Relaxed surfaces of CdHf3N (Pm-3m)

Miller indices refer to the conventional cell with roughly a = 4.5 Å. A slab's termination, or an adsorbate's site, needn't be the most stable one. Unless it was free, the lattice is the bulk crystal's, which may come from another functional.

A (100) slab (4 Cd, 12 Hf and 4 N atoms), relaxed in r2SCAN with the first 10 atoms held:
20
Lattice="4.4339 0 0 0 4.4339 0 0 0 30.5185" pbc="T T F"
Cd 0 0 11.934
Hf 2.217 2.217 11.934
Hf 2.217 0 14.151
Hf 0 2.217 14.151
N 2.217 2.217 14.151
Cd 0 0 16.368
Hf 2.217 2.217 16.368
Hf 2.217 0 18.585
Hf 0 2.217 18.585
N 2.217 2.217 18.585
Cd 0 0 7.608
Hf 2.217 2.217 7.587
Hf 2.217 0 9.683
Hf 0 2.217 9.683
N 2.217 2.217 9.752
Cd 0 0 20.812
Hf 2.217 2.217 20.811
Hf 2.217 0 22.955
Hf 0 2.217 22.955
N 2.217 2.217 23.198

A (111) slab (12 Cd, 36 Hf and 12 N atoms), relaxed in r2SCAN:
60
Lattice="6.2704 0 0 0 10.8607 0 0 0 30.3594" pbc="T T F"
N 0 10.853 7.886
Hf 1.61 0.951 8.66
Hf 4.66 0.951 8.66
Hf 3.135 3.609 8.747
Hf 1.53 6.343 8.737
Hf 4.741 6.343 8.737
Hf 0 8.982 8.662
Cd 0 3.638 8.79
Cd 3.135 9.031 8.801
N 3.135 1.837 10.025
N 0 7.219 10.047
Cd 0 0.004 11.313
Hf 3.135 0.012 11.298
Hf 1.573 2.709 11.343
Hf 4.697 2.709 11.343
Cd 3.135 5.431 11.31
Hf 1.557 8.142 11.33
Hf 4.713 8.142 11.33
Hf 0 5.433 11.364
N 0 3.611 12.643
N 3.135 9.061 12.613
Hf 0 1.803 13.9
Cd 3.135 1.807 13.898
Hf 1.572 4.529 13.9
Hf 4.698 4.529 13.9
Cd 0 7.243 13.912
Hf 3.135 7.24 13.888
Hf 1.563 9.96 13.884
Hf 4.707 9.96 13.884
N 3.135 5.438 15.181
N 0 10.853 15.178
Cd 3.135 9.048 16.448
Hf 1.563 0.901 16.46
Hf 4.707 0.901 16.46
Cd 0 3.623 16.461
Hf 3.135 3.628 16.459
Hf 1.572 6.331 16.476
Hf 4.698 6.331 16.476
Hf 0 9.051 16.471
N 3.135 1.82 17.717
N 0 7.23 17.746
Cd 0 0 19.05
Hf 1.562 2.721 19.017
Hf 4.708 2.721 19.017
Cd 3.135 5.426 19.046
Hf 1.578 8.149 19.029
Hf 4.693 8.149 19.029
Hf 3.135 10.858 18.995
Hf 0 5.418 19.061
N 0 3.594 20.334
N 3.135 9.072 20.312
Hf 0 1.822 21.612
Cd 3.135 1.792 21.569
Cd 0 7.26 21.559
Hf 1.605 9.948 21.622
Hf 4.665 9.948 21.622
Hf 1.525 4.479 21.699
Hf 4.745 4.479 21.699
Hf 3.135 7.309 21.697
N 3.135 5.438 22.474

A (110) slab (10 Cd, 30 Hf and 10 N atoms), relaxed in r2SCAN:
50
Lattice="6.2704 0 0 0 8.8677 0 0 0 30.6761" pbc="T T F"
Hf 1.661 6.651 7.599
Hf 4.61 6.651 7.599
Hf 3.135 0.089 8.947
Hf 3.135 4.345 8.947
N 3.135 2.217 9.133
Cd 0 4.491 9.072
N 3.135 6.651 9.132
Cd 0 8.811 9.072
Hf 1.52 2.217 10.551
Hf 4.751 2.217 10.551
Hf 1.581 6.651 10.656
Hf 4.69 6.651 10.656
Hf 0 0.009 12.218
Cd 3.135 0.016 12.176
N 0 2.217 12.17
Hf 0 4.425 12.218
Cd 3.135 4.417 12.176
N 0 6.651 12.22
Hf 1.563 2.217 13.759
Hf 4.708 2.217 13.759
Hf 1.575 6.651 13.773
Hf 4.695 6.651 13.773
Cd 0 0 15.338
Hf 3.135 0 15.338
N 3.135 2.217 15.322
Cd 0 4.434 15.338
Hf 3.135 4.434 15.338
N 3.135 6.651 15.354
Hf 1.575 2.217 16.903
Hf 4.695 2.217 16.903
Hf 1.563 6.651 16.917
Hf 4.708 6.651 16.917
N 0 2.217 18.457
Hf 0 4.443 18.458
Cd 3.135 4.45 18.501
N 0 6.651 18.506
Hf 0 8.858 18.458
Cd 3.135 8.851 18.501
Hf 1.581 2.217 20.02
Hf 4.69 2.217 20.02
Hf 1.52 6.651 20.125
Hf 4.751 6.651 20.125
N 3.135 2.217 21.544
N 3.135 6.651 21.543
Cd 0 0.057 21.604
Cd 0 4.377 21.604
Hf 3.135 4.523 21.729
Hf 3.135 8.779 21.729
Hf 1.661 2.217 23.077
Hf 4.61 2.217 23.077

A (221) slab (14 Cd, 42 Hf and 14 N atoms), relaxed in r2SCAN:
70
Lattice="6.2704 0 0 0 18.8113 0 0 0 25.3457" pbc="T T F"
Hf 3.135 0.213 7.438
Cd 0 0.023 7.59
Hf 1.537 16.317 8.193
Hf 4.734 16.317 8.193
N 3.135 2.048 8.311
Hf 1.668 6.812 8.355
Hf 4.603 6.812 8.355
N 0 11.645 8.588
Hf 3.135 4.162 8.809
Hf 0 13.678 8.799
Cd 3.135 13.636 8.938
Cd 0 4.272 8.992
Hf 1.597 10.89 9.577
Hf 4.674 10.89 9.577
Hf 1.521 1.653 9.688
Hf 4.75 1.653 9.688
N 0 15.724 9.658
N 3.135 6.179 9.782
Cd 3.135 17.813 10.399
Cd 0 8.331 10.491
Hf 3.135 8.325 10.544
Hf 0 17.782 10.514
N 3.135 10.458 11.127
Hf 1.557 15.159 11.144
Hf 4.713 15.159 11.144
N 0 1.077 11.198
Hf 1.574 5.699 11.234
Hf 4.696 5.699 11.234
Cd 3.135 3.128 11.916
Cd 0 12.537 11.868
Hf 3.135 12.533 11.854
Hf 0 3.117 12.029
N 3.135 14.62 12.625
Hf 1.568 0.523 12.673
Hf 4.703 0.523 12.673
N 0 5.237 12.721
Hf 1.568 9.928 12.673
Hf 4.703 9.928 12.673
Hf 3.135 16.74 13.317
Cd 0 16.729 13.43
Hf 0 7.324 13.492
Cd 3.135 7.319 13.478
Hf 1.561 14.157 14.112
Hf 4.71 14.157 14.112
N 3.135 18.78 14.147
Hf 1.578 4.698 14.202
Hf 4.692 4.698 14.202
N 0 9.398 14.219
Hf 3.135 2.074 14.831
Hf 0 11.532 14.802
Cd 0 2.043 14.947
Cd 3.135 11.525 14.854
N 0 13.677 15.563
N 3.135 4.133 15.688
Hf 1.615 18.204 15.658
Hf 4.656 18.204 15.658
Hf 1.539 8.967 15.769
Hf 4.732 8.967 15.769
Cd 0 6.22 16.408
Cd 3.135 15.585 16.354
Hf 3.135 6.179 16.546
Hf 0 15.694 16.537
N 3.135 8.211 16.758
Hf 1.467 13.045 16.99
Hf 4.803 13.045 16.99
N 0 17.809 17.034
Hf 1.599 3.54 17.153
Hf 4.672 3.54 17.153
Cd 3.135 1.022 17.756
Hf 0 0.832 17.907

A (100) slab (16 Cd, 48 Hf and 16 N atoms), relaxed in r2SCAN:
80
Lattice="6.2704 0 0 0 12.5409 0 0 0 32.7355" pbc="T T F"
Hf 3.135 0.045 7.643
Hf 0 3.09 7.643
Cd 0 -0.001 7.677
Cd 3.135 3.136 7.677
Hf 1.542 4.839 9.554
Hf 4.728 4.839 9.554
N 3.135 6.326 9.592
N 0 9.35 9.592
Hf 1.593 10.837 9.554
Hf 4.678 10.837 9.554
Hf 1.568 1.568 9.726
Hf 4.703 1.568 9.726
N 0 3.196 9.735
N 3.135 12.48 9.735
Hf 1.568 7.838 9.924
Hf 4.703 7.838 9.924
Cd 0 0.02 11.899
Cd 3.135 3.115 11.899
Hf 0 3.227 11.908
Hf 3.135 6.124 11.939
Hf 0 9.553 11.939
Hf 3.135 12.449 11.908
Cd 0 6.29 11.974
Cd 3.135 9.386 11.974
N 3.135 0.01 14.137
Hf 1.568 1.568 14.114
Hf 4.703 1.568 14.114
N 0 3.126 14.137
N 3.135 6.27 14.149
Hf 1.568 7.838 14.125
Hf 4.703 7.838 14.125
N 0 9.406 14.149
Hf 1.57 4.691 14.186
Hf 4.7 4.691 14.186
Hf 1.565 10.985 14.186
Hf 4.705 10.985 14.186
Cd 0 0.012 16.37
Hf 3.135 0.026 16.365
Hf 0 3.11 16.365
Cd 3.135 3.123 16.37
Cd 0 6.282 16.365
Hf 3.135 6.296 16.371
Hf 0 9.38 16.371
Cd 3.135 9.394 16.365
Hf 1.565 4.714 18.549
Hf 4.705 4.714 18.549
Hf 1.57 10.962 18.549
Hf 4.7 10.962 18.549
N 3.135 -0.001 18.587
Hf 1.568 1.568 18.61
Hf 4.703 1.568 18.61
N 0 3.136 18.587
N 3.135 6.28 18.599
Hf 1.568 7.838 18.621
Hf 4.703 7.838 18.621
N 0 9.396 18.599
Cd 0 0.02 20.762
Cd 3.135 3.116 20.762
Hf 0 3.282 20.796
Hf 3.135 6.178 20.827
Cd 0 6.29 20.836
Cd 3.135 9.386 20.836
Hf 0 9.498 20.827
Hf 3.135 12.394 20.796
Hf 1.568 1.568 22.812
Hf 4.703 1.568 22.812
N 3.135 6.209 23.001
Hf 1.568 7.838 23.009
Hf 4.703 7.838 23.009
N 0 9.467 23.001
N 3.135 0.056 23.144
N 0 3.079 23.144
Hf 1.593 4.566 23.181
Hf 4.678 4.566 23.181
Hf 1.542 11.11 23.181
Hf 4.728 11.11 23.181
Cd 0 6.269 25.059
Hf 3.135 6.315 25.092
Hf 0 9.361 25.092
Cd 3.135 9.407 25.059
